Relaxed structures: Fddd TiSi2(111) on C2/m Ni3Sn4(20-1)

5 cells of TiSi2(111) on 4 of Ni3Sn4(20-1), with [1-21] along [132]; the film is strained by +3.1% and −4.1% in the plane and +0.3% along its normal. The learned potential PET-MAD placed the film on the substrate, for up to three pairs of terminations. DFT then relaxed up to 6 Å on each side of the interface, with the rest of the substrate held and the rest of the film rigid, and the same atoms of each slab alone.

The interface (36 Ni, 80 Si, 48 Sn and 40 Ti atoms), relaxed in r2SCAN+rVV10:
204
Lattice="6.0609 6.8793 0 -10.1015 6.8793 0 0 0 40.32" pbc="T T F"
Sn -2.025 2.363 6.641
Sn 2.016 2.363 6.641
Sn -4.045 9.242 6.641
Sn -0.005 9.242 6.641
Sn -4.042 4.742 6.857
Sn -0.002 4.742 6.857
Sn 4.039 4.742 6.857
Sn -2.022 11.621 6.857
Sn -6.064 6.811 8.214
Sn -2.023 6.811 8.214
Sn 2.017 6.811 8.214
Sn -4.043 13.69 8.214
Ni -6.06 4.158 8.622
Ni -2.019 4.158 8.622
Ni 2.021 4.158 8.622
Ni -4.04 11.037 8.622
Ni -2.02 1.39 8.978
Ni -8.081 8.269 8.978
Ni -4.04 8.269 8.978
Ni 0 8.269 8.978
Ni -8.08 5.6 9.473
Ni -4.04 5.6 9.473
Ni 0.001 5.6 9.473
Ni 4.041 5.6 9.473
Sn -4.04 2.888 9.607
Sn 0.001 2.888 9.607
Sn -6.06 9.768 9.607
Sn -2.019 9.768 9.607
Sn -6.06 5.071 11.067
Sn -2.02 5.071 11.067
Sn 2.021 5.071 11.067
Sn -4.04 11.951 11.067
Sn -8.082 7.398 11.337
Sn -4.041 7.398 11.337
Sn -0.001 7.398 11.337
Sn 4.04 7.398 11.337
Sn 0 2.696 12.642
Sn -6.061 9.575 12.642
Sn -2.02 9.575 12.642
Sn 2.02 9.576 12.642
Ni -6.061 6.855 12.975
Ni -2.02 6.855 12.975
Ni 2.02 6.855 12.975
Ni -4.041 13.734 12.975
Ni -6.061 4.15 13.392
Ni -2.02 4.15 13.392
Ni 2.02 4.15 13.392
Ni -4.041 11.029 13.392
Ni -2.015 1.417 13.801
Ni -8.095 8.294 13.817
Ni -4.046 8.295 13.795
Ni -0.005 8.289 13.817
Sn -8.08 5.607 14.117
Sn -4.036 5.597 14.141
Sn -0.007 5.608 14.134
Sn 4.036 5.601 14.132
Sn -0.034 0.841 15.527
Sn 2.056 7.744 15.507
Sn -6.078 7.781 15.468
Sn -2.055 7.833 15.5
Sn -2.008 3.214 15.724
Sn 1.929 3.192 15.694
Sn -4.068 10.148 15.689
Sn -0.019 10.117 15.704
Sn -0.049 5.463 17.028
Sn 4.003 5.34 17.119
Sn -4.108 5.409 17.077
Sn -8.116 5.529 17.124
Ni -6.123 9.649 17.259
Ni 2.043 9.612 17.298
Ni -2.041 9.812 17.344
Ni -0.083 2.656 17.406
Ni -6.046 6.919 17.943
Ni 2.052 6.759 18.031
Ni 5.996 6.815 18.004
Ni -2.166 6.866 17.959
Ni 1.921 4.135 18.093
Ni -1.989 4.233 18.303
Sn 0.02 8.245 18.256
Sn -4.125 8.584 18.317
Ni 0.129 10.871 18.453
Sn -2.077 1.497 18.685
Sn -8.053 8.461 18.695
Ni -3.927 11.129 18.734
Si 0.186 3.96 19.447
Si -3.945 3.527 19.463
Si -1.848 10.809 19.583
Si 4.902 5.74 19.768
Si -6.348 5.754 19.851
Si -2.104 7.925 20.016
Si -2.692 5.633 20.129
Si 1.65 7.244 20.396
Si -5.484 10.067 20.413
Ti 2.561 4.889 20.581
Ti -8.909 6.263 20.733
Si 0.168 1.746 20.779
Ti -4.621 7.525 20.842
Ti -1.738 3.409 20.902
Ti -0.1 9.149 20.86
Ti 4.18 7.335 21.647
Ti -3.113 10.031 21.64
Ti -4.642 4.616 21.711
Ti -0.336 5.96 21.651
Ti -7.501 8.784 21.732
Si 2.269 9.06 22.003
Si 0.749 3.668 22.1
Si -6.642 6.386 22.133
Si -4.896 11.845 22.116
Si -2.116 7.761 22.309
Si 2.148 6.064 22.899
Si -0.672 10.268 22.943
Si -2.305 4.671 23.004
Si -9.525 7.416 22.996
Si -5.122 8.819 22.993
Si 0.344 7.892 23.241
Si -2.484 11.983 23.195
Si -1.245 2.338 23.278
Si 3.166 3.775 23.264
Si -4.114 6.504 23.272
Si -4.26 3.491 24.183
Si 0.172 4.876 24.192
Si 4.609 6.253 24.18
Si -7.1 7.649 24.203
Si -2.671 9.021 24.263
Ti 1.123 2.497 24.535
Ti -6.154 5.257 24.522
Ti -1.699 6.609 24.53
Ti 2.73 7.974 24.506
Ti -4.54 10.759 24.524
Ti -1.862 3.589 25.442
Ti 2.583 4.965 25.442
Ti -9.135 6.341 25.442
Ti -4.69 7.717 25.442
Ti -0.246 9.093 25.442
Si -0.928 1.209 25.774
Si -3.757 5.337 25.774
Si 0.688 6.712 25.774
Si -6.585 9.464 25.774
Si -2.14 10.84 25.774
Si 0.551 3.689 26.705
Si -6.722 6.44 26.705
Si -2.277 7.816 26.705
Si 2.167 9.192 26.705
Si -5.106 11.944 26.705
Si -5.686 4.128 26.985
Si -1.241 5.503 26.985
Si 3.204 6.879 26.985
Si -8.514 8.255 26.985
Si -4.07 9.631 26.985
Si -1.378 2.48 27.915
Si 3.067 3.856 27.915
Si -4.206 6.608 27.915
Si 0.239 7.984 27.915
Si -2.59 12.111 27.915
Ti -3.272 4.227 28.25
Ti 1.173 5.603 28.25
Ti 5.618 6.979 28.25
Ti -6.1 8.354 28.25
Ti -1.655 9.73 28.25
Ti 1.023 2.593 29.143
Ti -6.25 5.345 29.143
Ti -1.805 6.721 29.143
Ti 2.639 8.097 29.143
Ti -4.634 10.848 29.143
Si -0.874 4.303 29.468
Si 3.571 5.679 29.468
Si -8.147 7.054 29.468
Si -3.702 8.43 29.468
Si 0.743 9.806 29.468
Si -1.024 1.344 30.435
Si -3.853 5.472 30.435
Si 0.592 6.848 30.435
Si -6.681 9.599 30.435
Si -2.237 10.975 30.435
Si -2.841 3.15 30.708
Si 1.604 4.526 30.708
Si -5.669 7.278 30.708
Si -1.224 8.654 30.708
Si -4.053 12.781 30.708
Si -5.837 4.252 31.458
Si -1.392 5.628 31.458
Si 3.053 7.004 31.458
Si -8.665 8.38 31.458
Si -4.221 9.756 31.458
Ti -0.438 3.276 32.038
Ti 4.007 4.651 32.038
Ti -7.711 6.027 32.038
Ti -3.266 7.403 32.038
Ti 1.179 8.779 32.038
Ti -3.443 4.383 32.842
Ti 1.001 5.759 32.842
Ti 5.446 7.134 32.842
Ti -6.272 8.51 32.842
Ti -1.827 9.886 32.842
Si -2.425 2.104 33.191
Si 2.02 3.48 33.191
Si -5.253 6.231 33.191
Si -0.809 7.607 33.191
Si -3.637 11.735 33.191
Si -5.795 3.979 33.804
Si -1.35 5.354 33.804
Si 3.094 6.73 33.804
Si -8.623 8.106 33.804
Si -4.179 9.482 33.804

The strained slab of Fddd TiSi2(111) alone (80 Si and 40 Ti atoms), relaxed in r2SCAN+rVV10:
120
Lattice="6.0609 6.8793 0 -10.1015 6.8793 0 0 0 28" pbc="T T F"
Si 0.598 3.934 6.966
Si -6.675 6.686 6.966
Si -2.23 8.062 6.966
Si 2.215 9.438 6.966
Si -5.059 12.19 6.966
Si 0.099 1.658 7.655
Si -2.729 5.786 7.655
Si 1.716 7.162 7.655
Si -5.557 9.914 7.655
Si -1.113 11.289 7.655
Ti -1.738 3.479 7.962
Ti 2.707 4.855 7.962
Ti -9.011 6.231 7.962
Ti -4.566 7.606 7.962
Ti -0.121 8.982 7.962
Ti -4.739 4.593 8.782
Ti -0.295 5.969 8.782
Ti 4.15 7.345 8.782
Ti -7.568 8.721 8.782
Ti -3.123 10.097 8.782
Si 0.695 3.622 9.32
Si -6.578 6.373 9.32
Si -2.133 7.749 9.319
Si 2.311 9.125 9.319
Si -4.962 11.877 9.319
Si 0.505 0.585 10.109
Si -2.324 4.713 10.109
Si 2.121 6.088 10.109
Si -5.152 8.84 10.109
Si -0.707 10.216 10.109
Si -1.307 2.383 10.398
Si 3.138 3.759 10.398
Si -4.135 6.51 10.398
Si 0.309 7.886 10.398
Si -2.519 12.014 10.398
Si -4.312 3.523 11.357
Si 0.132 4.899 11.357
Si 4.577 6.275 11.357
Si -7.141 7.651 11.357
Si -2.696 9.026 11.357
Ti 1.079 2.501 11.671
Ti -6.194 5.252 11.671
Ti -1.75 6.628 11.671
Ti 2.695 8.004 11.671
Ti -4.578 10.756 11.671
Ti -1.895 3.6 12.597
Ti 2.55 4.976 12.597
Ti -9.168 6.352 12.597
Ti -4.723 7.728 12.597
Ti -0.279 9.104 12.597
Si -0.961 1.22 12.929
Si -3.79 5.347 12.929
Si 0.655 6.723 12.929
Si -6.618 9.475 12.929
Si -2.174 10.851 12.929
Si 0.518 3.699 13.86
Si -6.755 6.451 13.86
Si -2.31 7.827 13.86
Si 2.134 9.203 13.86
Si -5.139 11.955 13.86
Si -5.719 4.138 14.14
Si -1.274 5.514 14.14
Si 3.171 6.89 14.14
Si -8.547 8.266 14.14
Si -4.102 9.642 14.14
Si -1.411 2.491 15.07
Si 3.034 3.867 15.07
Si -4.239 6.619 15.07
Si 0.206 7.995 15.07
Si -2.623 12.122 15.07
Ti -3.304 4.238 15.404
Ti 1.14 5.614 15.404
Ti 5.585 6.99 15.404
Ti -6.133 8.365 15.404
Ti -1.688 9.741 15.404
Ti 0.99 2.604 16.298
Ti -6.283 5.356 16.298
Ti -1.838 6.732 16.298
Ti 2.606 8.108 16.298
Ti -4.667 10.859 16.298
Si -0.907 4.314 16.623
Si 3.538 5.69 16.623
Si -8.18 7.065 16.623
Si -3.735 8.441 16.623
Si 0.71 9.817 16.623
Si -1.057 1.355 17.59
Si -3.886 5.483 17.59
Si 0.559 6.859 17.59
Si -6.714 9.61 17.59
Si -2.27 10.986 17.59
Si -2.874 3.161 17.862
Si 1.571 4.537 17.862
Si -5.702 7.289 17.862
Si -1.257 8.665 17.862
Si -4.086 12.792 17.862
Si -5.87 4.263 18.613
Si -1.425 5.639 18.613
Si 3.02 7.015 18.613
Si -8.698 8.391 18.613
Si -4.254 9.767 18.613
Ti -0.471 3.286 19.193
Ti 3.974 4.662 19.193
Ti -7.744 6.038 19.193
Ti -3.299 7.414 19.193
Ti 1.146 8.79 19.193
Ti -3.477 4.394 19.996
Ti 0.968 5.769 19.996
Ti 5.413 7.145 19.996
Ti -6.305 8.521 19.996
Ti -1.86 9.897 19.996
Si -2.458 2.115 20.345
Si 1.987 3.49 20.345
Si -5.286 6.242 20.345
Si -0.842 7.618 20.345
Si -3.67 11.746 20.345
Si -5.828 3.99 20.959
Si -1.383 5.365 20.959
Si 3.061 6.741 20.959
Si -8.656 8.117 20.959
Si -4.212 9.493 20.959

The interface (36 Ni, 80 Si, 48 Sn and 40 Ti atoms), relaxed in r2SCAN+rVV10:
204
Lattice="6.0609 6.8793 0 -10.1015 6.8793 0 0 0 40.96" pbc="T T F"
Sn -4.039 4.444 6.609
Sn 0.001 4.444 6.609
Sn -6.059 11.323 6.609
Sn -2.019 11.323 6.609
Sn -6.061 6.759 7.826
Sn -2.02 6.759 7.826
Sn 2.02 6.759 7.826
Sn -4.041 13.638 7.826
Ni -6.06 4.13 8.258
Ni -2.019 4.13 8.258
Ni 2.021 4.13 8.258
Ni -4.04 11.009 8.258
Ni -2.019 1.385 8.537
Ni -8.08 8.264 8.537
Ni -4.04 8.264 8.537
Ni 0.001 8.265 8.537
Ni -8.081 5.607 9.078
Ni -4.04 5.607 9.078
Ni 0.001 5.607 9.078
Ni 4.041 5.607 9.078
Sn -4.04 2.829 9.213
Sn 0.001 2.829 9.213
Sn -6.06 9.708 9.213
Sn -2.019 9.708 9.213
Sn -6.06 5.059 10.661
Sn -2.02 5.059 10.661
Sn 2.021 5.059 10.661
Sn -4.04 11.938 10.661
Sn -8.082 7.389 10.91
Sn -4.041 7.389 10.91
Sn 0 7.389 10.91
Sn 4.04 7.389 10.91
Sn 0 2.696 12.229
Sn -6.061 9.575 12.229
Sn -2.02 9.575 12.229
Sn 2.02 9.576 12.229
Ni -6.061 6.855 12.561
Ni -2.02 6.855 12.561
Ni 2.02 6.855 12.561
Ni -4.041 13.734 12.561
Ni -6.061 4.15 12.978
Ni -2.02 4.15 12.978
Ni 2.02 4.15 12.978
Ni -4.041 11.029 12.978
Ni -2.02 1.445 13.394
Ni -8.081 8.324 13.394
Ni -4.041 8.324 13.394
Ni 0 8.324 13.394
Sn -8.081 5.603 13.727
Sn -4.041 5.603 13.727
Sn 0 5.603 13.727
Sn 4.041 5.603 13.727
Sn -6.077 7.741 15.024
Sn 0.006 0.875 15.076
Sn -2 7.788 15.148
Sn 2.029 7.818 15.058
Sn -1.975 3.245 15.297
Sn 1.999 3.2 15.289
Sn -4.026 10.066 15.338
Sn -0.002 10.118 15.352
Sn -4.017 5.524 16.623
Sn 4.031 5.454 16.582
Sn -2.043 12.309 16.643
Sn -0.068 5.592 16.663
Ni 0.013 2.676 16.927
Ni -6.063 9.431 16.897
Ni -3.99 2.766 16.959
Ni -2.009 9.533 17.083
Ni -6.125 6.854 17.429
Ni 2.064 6.871 17.448
Ni -4.085 13.696 17.531
Ni 1.975 4.226 17.613
Ni -2.024 4.247 17.657
Ni -4.08 11.118 17.707
Ni -6.067 4.241 17.783
Ni -1.958 6.905 17.865
Sn -1.977 1.495 18.116
Sn -8.162 8.268 18.29
Sn 0.195 8.474 18.325
Sn -4.09 8.218 18.374
Sn -6.084 10.47 19.098
Sn 0.009 3.887 19.264
Sn -3.953 4.291 19.413
Si 2.052 5.678 19.397
Sn -2.179 10.616 19.423
Si -6.159 5.916 19.497
Si -4.028 12.724 19.646
Si -1.351 7.39 20.245
Si -2.799 1.972 20.578
Si -8.882 8.039 20.954
Si -4.53 9.265 21.177
Ti -3.656 6.886 21.277
Si -0.024 10.729 21.346
Si -1.678 5.178 21.354
Si 2.794 6.632 21.386
Ti 0.87 8.365 21.373
Ti 3.816 4.361 21.535
Ti -7.901 5.635 21.459
Ti -0.663 2.813 21.6
Ti 5.293 6.692 22.235
Ti -2.05 9.382 22.181
Ti -3.638 3.86 22.323
Ti 0.771 5.317 22.277
Ti -6.513 8.039 22.317
Si 1.762 2.969 22.586
Si -3.881 11.196 22.63
Si -5.5 5.718 22.719
Si -1.034 7.106 22.741
Si 3.496 8.485 22.923
Si -8.49 6.756 23.618
Si -4.046 8.117 23.552
Si 0.391 9.49 23.624
Si -1.222 4.015 23.698
Si 3.207 5.387 23.685
Si -0.13 1.704 23.901
Si -3.048 5.801 23.874
Si 1.408 7.198 23.878
Si -5.863 9.955 23.863
Si -1.421 11.294 23.858
Si 1.234 4.186 24.808
Si -6.032 6.944 24.823
Si -1.614 8.324 24.82
Si -4.405 12.445 24.803
Si -3.235 2.819 24.89
Ti -5.105 4.564 25.143
Ti -7.898 8.697 25.134
Ti -3.482 10.058 25.123
Ti -0.652 5.957 25.158
Ti 3.8 7.31 25.182
Ti -0.798 2.901 26.074
Ti 3.647 4.277 26.074
Ti -8.071 5.653 26.074
Ti -3.627 7.029 26.074
Ti 0.818 8.405 26.074
Si 0.135 0.521 26.406
Si -2.693 4.649 26.406
Si 1.752 6.025 26.406
Si -5.521 8.776 26.406
Si -1.077 10.152 26.406
Si 1.615 3.001 27.337
Si -5.658 5.752 27.337
Si -1.214 7.128 27.337
Si 3.231 8.504 27.337
Si -4.042 11.256 27.337
Si -4.622 3.44 27.617
Si -0.177 4.816 27.617
Si 4.267 6.191 27.617
Si -7.45 7.567 27.617
Si -3.006 8.943 27.617
Si -0.314 1.792 28.547
Si -3.142 5.92 28.547
Si 1.303 7.296 28.547
Si -5.971 10.048 28.547
Si -1.526 11.423 28.547
Ti -2.208 3.539 28.882
Ti 2.237 4.915 28.882
Ti -5.036 7.667 28.882
Ti -0.591 9.043 28.882
Ti -3.42 13.17 28.882
Ti -5.186 4.657 29.775
Ti -0.742 6.033 29.775
Ti 3.703 7.409 29.775
Ti -8.015 8.785 29.775
Ti -3.57 10.16 29.775
Si 0.19 3.615 30.1
Si -7.083 6.367 30.1
Si -2.638 7.742 30.1
Si 1.806 9.118 30.1
Si -5.467 11.87 30.1
Si 0.039 0.656 31.067
Si -2.789 4.784 31.067
Si 1.656 6.16 31.067
Si -5.618 8.912 31.067
Si -1.173 10.287 31.067
Si -1.777 2.462 31.34
Si 2.668 3.838 31.34
Si -4.605 6.59 31.34
Si -0.16 7.966 31.34
Si -2.989 12.094 31.34
Si -4.773 3.564 32.09
Si -0.328 4.94 32.09
Si 4.116 6.316 32.09
Si -7.601 7.692 32.09
Si -3.157 9.068 32.09
Ti 0.626 2.588 32.67
Ti -6.647 5.339 32.67
Ti -2.202 6.715 32.67
Ti 2.242 8.091 32.67
Ti -5.031 10.843 32.67
Ti -2.38 3.695 33.474
Ti 2.065 5.071 33.474
Ti -5.208 7.822 33.474
Ti -0.763 9.198 33.474
Ti -3.592 13.326 33.474
Si -1.361 1.416 33.823
Si -4.189 5.543 33.823
Si 0.255 6.919 33.823
Si -7.018 9.671 33.823
Si -2.573 11.047 33.823
Si -4.731 3.291 34.436
Si -0.287 4.667 34.436
Si 4.158 6.043 34.436
Si -7.56 7.418 34.436
Si -3.115 8.794 34.436

The interface (36 Ni, 80 Si, 48 Sn and 40 Ti atoms), relaxed in r2SCAN+rVV10:
204
Lattice="6.0609 6.8793 0 -10.1015 6.8793 0 0 0 40.32" pbc="T T F"
Sn -2.022 3.965 6.512
Sn 2.018 3.965 6.512
Sn -4.043 10.845 6.512
Sn -0.002 10.845 6.512
Ni -2.022 1.421 7.054
Ni -8.083 8.301 7.054
Ni -4.042 8.301 7.054
Ni -0.002 8.301 7.054
Ni -4.043 5.493 7.167
Ni -0.002 5.493 7.167
Ni 4.038 5.493 7.167
Ni -2.023 12.372 7.167
Sn -0.001 0.121 7.636
Sn -6.062 7 7.636
Sn -2.022 7 7.636
Sn 2.019 7 7.636
Ni -4.043 2.889 7.693
Ni -0.002 2.889 7.693
Ni -6.064 9.768 7.693
Ni -2.023 9.768 7.693
Sn -2.022 2.338 9.337
Sn 2.019 2.338 9.337
Sn -4.042 9.218 9.337
Sn -0.001 9.218 9.337
Sn -4.041 4.696 9.543
Sn -0.001 4.696 9.543
Sn 4.04 4.696 9.543
Sn -2.021 11.575 9.543
Sn -6.061 6.846 10.781
Sn -2.021 6.846 10.781
Sn 2.02 6.846 10.781
Sn -4.041 13.726 10.781
Ni -2.02 4.125 11.2
Ni 2.02 4.125 11.2
Ni -4.041 11.004 11.2
Ni 0 11.004 11.2
Ni -2.02 1.42 11.617
Ni -8.081 8.3 11.617
Ni -4.041 8.3 11.617
Ni 0 8.3 11.617
Ni -8.081 5.595 12.033
Ni -4.041 5.595 12.033
Ni 0 5.595 12.033
Ni 4.041 5.595 12.033
Sn -4.041 2.874 12.366
Sn 0 2.874 12.366
Sn -6.061 9.753 12.366
Sn -2.02 9.753 12.366
Sn -2.03 5.044 13.643
Sn -6.08 5.077 13.643
Sn 2.019 5.096 13.685
Sn -4.033 12.005 13.665
Sn -4.062 7.38 13.932
Sn -8.075 7.401 13.975
Sn -0.02 7.371 13.96
Sn 4.044 7.398 13.992
Sn 0.028 2.731 15.309
Sn 2.019 9.524 15.293
Sn -6.086 9.636 15.275
Sn -2.045 9.589 15.26
Ni -2.071 6.786 15.542
Ni -6.074 6.816 15.596
Ni 2.011 6.846 15.638
Ni -10.063 6.907 15.631
Ni -2.031 4.143 16.021
Ni -0.044 10.985 15.956
Ni -4.031 11.111 16.006
Ni 2.034 4.206 16.103
Ni -4.056 8.401 16.296
Ni -0.033 8.284 16.427
Ni -8.01 8.386 16.445
Ni -1.985 1.51 16.556
Sn -4.096 5.51 16.745
Sn -0.054 5.605 16.834
Sn 4.08 5.697 16.806
Sn -8.052 5.617 16.878
Sn -2.111 7.666 17.927
Sn -5.814 7.674 18.013
Sn 0.129 1.104 18.097
Sn 2.062 7.656 18.173
Sn 0.004 10.011 18.279
Sn -4.367 10.279 18.31
Sn -2.3 3.299 18.427
Sn 2.004 3.806 18.628
Si -4.377 5 19.454
Si -0.026 5.48 19.624
Si 4.539 6.522 19.822
Si -7.442 8.27 19.851
Si -2.497 9.448 19.914
Si -0.276 2.973 20.522
Si -7.595 5.763 20.551
Si -3.122 7.089 20.598
Si 1.265 8.468 20.701
Si -5.963 11.192 20.709
Ti 2.235 6.109 20.787
Ti -2.149 4.699 20.895
Ti -9.514 7.431 20.901
Ti -4.978 8.875 20.853
Ti -0.446 10.357 20.942
Ti -2.28 1.654 21.704
Ti 2.158 3.036 21.732
Ti -0.696 7.149 21.736
Ti -3.487 11.321 21.747
Ti -5.13 5.817 21.79
Si -4.12 3.463 22.122
Si 0.286 4.797 22.126
Si 4.753 6.211 22.243
Si -6.966 7.563 22.17
Si -2.513 8.96 22.248
Si 1.75 7.254 23.033
Si 0.13 1.772 23.062
Si -2.701 5.888 23.065
Si -5.518 10.015 23.062
Si -1.09 11.432 23.086
Si -1.685 3.564 23.322
Si 2.756 4.935 23.322
Si -8.949 6.326 23.342
Si -4.486 7.712 23.331
Si -0.051 9.095 23.311
Si -4.671 4.691 24.271
Si -0.224 6.071 24.255
Si 4.201 7.457 24.285
Si -7.51 8.827 24.262
Si -3.059 10.213 24.294
Ti 0.711 3.689 24.589
Ti -6.549 6.454 24.602
Ti -2.106 7.813 24.601
Ti 2.33 9.189 24.584
Ti -4.952 11.945 24.601
Ti 0.562 0.66 25.516
Ti -2.266 4.787 25.516
Ti 2.179 6.163 25.516
Ti -5.095 8.915 25.516
Ti -0.65 10.291 25.516
Si -1.333 2.407 25.848
Si 3.112 3.783 25.848
Si -4.161 6.534 25.848
Si 0.284 7.91 25.848
Si -2.545 12.038 25.848
Si -4.298 3.511 26.779
Si 0.147 4.886 26.779
Si 4.591 6.262 26.779
Si -7.126 7.638 26.779
Si -2.682 9.014 26.779
Si 1.183 2.574 27.059
Si -6.09 5.325 27.059
Si -1.645 6.701 27.059
Si 2.799 8.077 27.059
Si -4.474 10.829 27.059
Si -1.782 3.678 27.989
Si 2.663 5.054 27.989
Si -9.055 6.43 27.989
Si -4.61 7.806 27.989
Si -0.166 9.182 27.989
Ti -0.847 1.297 28.324
Ti -3.676 5.425 28.324
Ti 0.769 6.801 28.324
Ti -6.504 9.552 28.324
Ti -2.06 10.928 28.324
Ti 0.619 3.791 29.217
Ti -6.654 6.543 29.217
Ti -2.21 7.919 29.217
Ti 2.235 9.294 29.217
Ti -5.038 12.046 29.217
Si -5.723 4.125 29.542
Si -1.278 5.501 29.542
Si 3.167 6.876 29.542
Si -8.551 8.252 29.542
Si -4.106 9.628 29.542
Si -1.429 2.542 30.509
Si 3.016 3.918 30.509
Si -4.257 6.67 30.509
Si 0.188 8.045 30.509
Si -2.641 12.173 30.509
Si -3.245 4.348 30.782
Si 1.2 5.724 30.782
Si 5.645 7.1 30.782
Si -6.073 8.476 30.782
Si -1.629 9.852 30.782
Si 1.032 2.698 31.532
Si -6.241 5.45 31.532
Si -1.796 6.826 31.532
Si 2.648 8.202 31.532
Si -4.625 10.954 31.532
Ti -0.842 4.473 32.112
Ti 3.603 5.849 32.112
Ti -8.115 7.225 32.112
Ti -3.67 8.601 32.112
Ti 0.774 9.977 32.112
Ti -1.019 1.453 32.915
Ti -3.848 5.58 32.915
Ti 0.597 6.956 32.915
Ti -6.676 9.708 32.915
Ti -2.232 11.084 32.915
Si -2.829 3.301 33.265
Si 1.616 4.677 33.265
Si -5.657 7.429 33.265
Si -1.213 8.805 33.265
Si -4.041 12.933 33.265
Si 1.074 2.425 33.878
Si -6.199 5.176 33.878
Si -1.755 6.552 33.878
Si 2.69 7.928 33.878
Si -4.583 10.68 33.878
